Relaxed structures: Ba0.5Pb0.5SnO3/SrZr0.75Ti0.25O3 on BaTiO3(001)

Each layer is strained to the substrate's lattice, and an alloy is one ordered cell. In a superlattice, the layers' middles were held while the interfaces relaxed.

A superlattice of the two layers (Ba5O72Pb6Sn11Sr13Ti3Zr10), relaxed in r2SCAN:
120
Lattice="5.649 0 0 0 5.649 0 0.0542 -0.1745 50.0749" pbc="T T T"
O 4.547 3.951 0.032
Ba 2.841 0.008 2.097
O 2.7 2.847 2.115
Pb 0.068 2.925 2.13
O 0.061 5.499 2.112
O 4.47 1.63 4.145
Sn 5.65 -0.012 4.223
O 1.636 1.171 4.234
Sn 2.819 2.81 4.212
O 4.019 4.441 4.193
O 1.172 3.986 4.292
O 5.593 0.084 6.329
Pb 5.547 2.724 6.33
O 2.985 2.779 6.326
Ba 2.808 5.616 6.325
Sn 5.649 -0.029 8.438
O 1.179 1.618 8.393
Sn 2.825 2.796 8.438
O 1.631 4.425 8.407
O 4.018 1.166 8.47
O 4.47 3.973 8.484
O 0.053 -0.036 10.548
Ba 2.839 -0.036 10.548
Pb 0.1 2.788 10.548
O 2.665 2.788 10.548
O 4.47 1.604 12.612
O 4.018 4.411 12.626
Sn 5.649 -0.043 12.658
O 1.631 1.152 12.689
Sn 2.825 2.781 12.658
O 1.179 3.959 12.703
Ba 2.81 -0.05 14.767
O 5.596 -0.05 14.767
O 2.984 2.774 14.767
Pb 5.549 2.774 14.767
O 1.192 1.579 16.834
O 1.628 4.391 16.836
Sn 5.652 -0.053 16.871
O 4.025 1.142 16.919
Sn 2.826 2.768 16.877
O 4.468 3.95 16.904
Ba 2.841 -0.048 18.995
O 2.66 2.786 18.989
Pb 0.1 2.853 18.97
O 0.06 5.466 18.984
O 4.505 1.609 20.97
Sn 5.65 -0.064 21.084
Sn 2.833 2.755 21.099
O 3.966 4.44 21.125
O 1.683 1.077 21.194
O 1.158 3.911 21.156
Sr 2.832 -0.079 23.166
O 5.549 -0.016 23.151
O 2.973 2.712 23.174
Pb 5.586 2.706 23.161
O 1.04 1.698 25.24
O 1.779 4.516 25.223
O 3.868 0.958 25.344
Zr 2.817 2.731 25.307
Zr 5.649 5.56 25.252
O 4.574 3.811 25.426
O 0.144 -0.03 27.344
Sr 2.806 -0.084 27.399
O 2.715 2.666 27.42
Sr 5.664 2.715 27.422
O 3.994 4.296 29.273
Zr 5.656 -0.102 29.403
O 4.405 1.558 29.384
Ti 2.831 2.731 29.419
O 1.257 3.879 29.442
O 1.665 1.154 29.549
Sr 5.635 2.736 31.401
O 2.971 2.818 31.408
Sr 2.85 5.527 31.423
O 5.53 5.412 31.464
O 1.08 1.653 33.364
Zr 5.67 -0.116 33.54
O 3.893 0.935 33.546
Zr 2.845 2.709 33.54
O 1.797 4.482 33.535
O 4.611 3.765 33.716
O 0.166 0.02 35.617
Sr 2.835 -0.104 35.657
O 2.72 2.579 35.676
Sr 0.048 2.678 35.684
O 4.025 4.258 37.504
Zr 5.678 -0.131 37.674
O 4.423 1.528 37.666
Ti 2.854 2.694 37.674
O 1.285 3.86 37.681
O 1.682 1.13 37.844
Sr 5.659 2.71 39.664
O 2.988 2.808 39.672
O 5.542 5.368 39.73
Sr 2.872 5.492 39.691
O 1.101 1.62 41.647
O 3.912 0.904 41.818
Zr 2.868 2.681 41.8
O 1.82 4.454 41.796
Zr 5.688 5.5 41.81
O 4.639 3.724 41.961
O 0.162 -0.051 43.888
Sr 2.859 -0.142 43.926
Sr 0.073 2.648 43.946
O 2.755 2.589 43.939
O 4.028 4.244 45.827
O 4.462 1.516 45.913
Ti 2.875 2.654 45.924
O 1.73 1.073 46.042
O 1.288 3.81 45.966
Zr 0.052 5.485 45.953
O 2.963 2.703 47.925
Sr 2.896 5.465 47.934
Sr 5.698 2.659 47.961
O 5.602 5.436 48.004
O 1.738 4.353 49.937
O 4.024 0.945 50.021
O 1.182 1.498 49.987
Zr 2.886 2.654 50.025
Sn 0.057 -0.175 50.069
